Relaxed structures: Ru(0001) on CaO(110) (rock salt structure)

The metal film is strained to fit the substrate, and the learned potential PET-MAD placed it. DFT then relaxed the substrate's upper half and the film's two nearest planes, with the rest of the film rigid.

The interface (20 Ca, 20 O and 40 Ru atoms), relaxed in r2SCAN+rVV10:
80
Lattice="0 4.7797 0 -13.5192 0 0 0 0 26.3603" pbc="T T F"
Ca -11.832 2.391 5.5
Ca -8.452 2.391 5.5
Ca -5.073 2.391 5.5
Ca -1.693 2.391 5.5
O -11.828 4.779 5.531
O -8.449 4.779 5.531
O -5.069 4.779 5.531
O -1.689 4.779 5.531
O -10.14 2.39 7.043
O -6.76 2.39 7.043
O -3.381 2.39 7.043
O -0.001 2.39 7.043
Ca -10.139 4.778 7.042
Ca -6.759 4.778 7.042
Ca -3.379 4.778 7.042
Ca 0.001 4.778 7.042
O -11.829 0 8.796
O -8.45 0 8.796
O -5.07 0 8.796
O -1.69 0 8.796
Ca -11.829 2.39 8.796
Ca -8.45 2.39 8.796
Ca -5.07 2.39 8.796
Ca -1.69 2.39 8.796
O -3.381 2.396 10.44
Ca -10.139 0.006 10.547
Ca -6.725 0.005 10.508
Ca -3.381 0.004 10.483
Ca -0.034 0.005 10.51
O -10.139 2.397 10.489
O -6.738 2.396 10.457
O -0.021 2.396 10.459
Ca -11.876 2.396 12.034
Ca -8.4 2.396 12.034
Ca -5.032 2.394 12.047
Ca -1.73 2.394 12.046
O -5.002 0.018 12.136
O -1.764 0.018 12.137
O -11.929 0.02 12.165
O -8.344 0.02 12.167
Ru -4.778 0.018 14.292
Ru -2.009 0.019 14.293
Ru -12.787 0.055 14.348
Ru -7.522 0.053 14.34
Ru -10.156 0.084 14.49
Ru -3.392 2.485 14.549
Ru -6.182 2.478 14.575
Ru -0.606 2.478 14.578
Ru -11.458 2.466 14.664
Ru -8.854 2.466 14.66
Ru -11.518 0.83 16.547
Ru -8.79 0.83 16.545
Ru -6.095 0.832 16.501
Ru -3.395 0.83 16.487
Ru -0.695 0.832 16.502
Ru -12.88 3.288 16.599
Ru -10.153 3.298 16.633
Ru -7.429 3.288 16.596
Ru -4.744 3.274 16.554
Ru -2.045 3.274 16.555
Ru -12.858 0.063 18.654
Ru -10.154 0.063 18.654
Ru -7.45 0.063 18.654
Ru -4.746 0.063 18.654
Ru -2.043 0.063 18.654
Ru -11.506 2.453 18.654
Ru -8.802 2.453 18.654
Ru -6.098 2.453 18.654
Ru -3.394 2.453 18.654
Ru -0.691 2.453 18.654
Ru -11.506 0.86 20.782
Ru -8.802 0.86 20.782
Ru -6.098 0.86 20.782
Ru -3.394 0.86 20.782
Ru -0.691 0.86 20.782
Ru -12.858 3.249 20.782
Ru -10.154 3.249 20.782
Ru -7.45 3.249 20.782
Ru -4.746 3.249 20.782
Ru -2.043 3.249 20.782

The substrate's slab alone (20 Ca and 20 O atoms), relaxed in r2SCAN+rVV10:
40
Lattice="0 4.7797 0 -13.5192 0 0 0 0 26.3603" pbc="T T F"
Ca -11.832 2.391 5.5
Ca -8.452 2.391 5.5
Ca -5.073 2.391 5.5
Ca -1.693 2.391 5.5
O -11.828 4.779 5.531
O -8.449 4.779 5.531
O -5.069 4.779 5.531
O -1.689 4.779 5.531
O -10.14 2.39 7.043
O -6.76 2.39 7.043
O -3.381 2.39 7.043
O -0.001 2.39 7.043
Ca -10.139 4.778 7.042
Ca -6.759 4.778 7.042
Ca -3.379 4.778 7.042
Ca 0.001 4.778 7.042
O -11.829 0 8.796
O -8.45 0 8.796
O -5.07 0 8.796
O -1.69 0 8.796
Ca -11.829 2.39 8.796
Ca -8.45 2.39 8.796
Ca -5.07 2.39 8.796
Ca -1.69 2.39 8.796
Ca -13.518 0.001 10.551
Ca -10.138 0.001 10.551
Ca -6.758 0.001 10.551
Ca -3.378 0.001 10.551
O -10.14 2.39 10.555
O -6.761 2.39 10.555
O -3.381 2.39 10.555
O -0.001 2.39 10.555
Ca -11.831 2.395 12.093
Ca -8.451 2.395 12.093
Ca -5.071 2.395 12.093
Ca -1.691 2.395 12.093
O -11.831 4.771 12.06
O -8.451 4.771 12.06
O -5.071 4.771 12.06
O -1.691 4.771 12.06

The strained film alone (40 Ru atoms), relaxed in r2SCAN+rVV10:
40
Lattice="0 4.7797 0 -13.5192 0 0 0 0 26.3603" pbc="T T F"
Ru -11.498 1.678 14.368
Ru -8.795 1.678 14.368
Ru -6.091 1.678 14.368
Ru -3.387 1.678 14.368
Ru -0.683 1.678 14.368
Ru -12.85 4.068 14.368
Ru -10.147 4.068 14.368
Ru -7.443 4.068 14.368
Ru -4.739 4.068 14.368
Ru -2.035 4.068 14.368
Ru -11.498 0.098 16.405
Ru -8.794 0.098 16.405
Ru -6.091 0.098 16.405
Ru -3.387 0.098 16.405
Ru -0.683 0.098 16.405
Ru -12.85 2.488 16.405
Ru -10.146 2.488 16.405
Ru -7.442 2.488 16.405
Ru -4.739 2.488 16.405
Ru -2.035 2.488 16.405
Ru -11.498 1.683 18.511
Ru -8.794 1.683 18.511
Ru -6.09 1.683 18.511
Ru -3.386 1.683 18.511
Ru -0.682 1.683 18.511
Ru -12.849 4.073 18.511
Ru -10.146 4.073 18.511
Ru -7.442 4.073 18.511
Ru -4.738 4.073 18.511
Ru -2.034 4.073 18.511
Ru -11.498 0.09 20.639
Ru -8.794 0.09 20.639
Ru -6.09 0.09 20.639
Ru -3.386 0.09 20.639
Ru -0.682 0.09 20.639
Ru -12.849 2.48 20.639
Ru -10.146 2.48 20.639
Ru -7.442 2.48 20.639
Ru -4.738 2.48 20.639
Ru -2.034 2.48 20.639
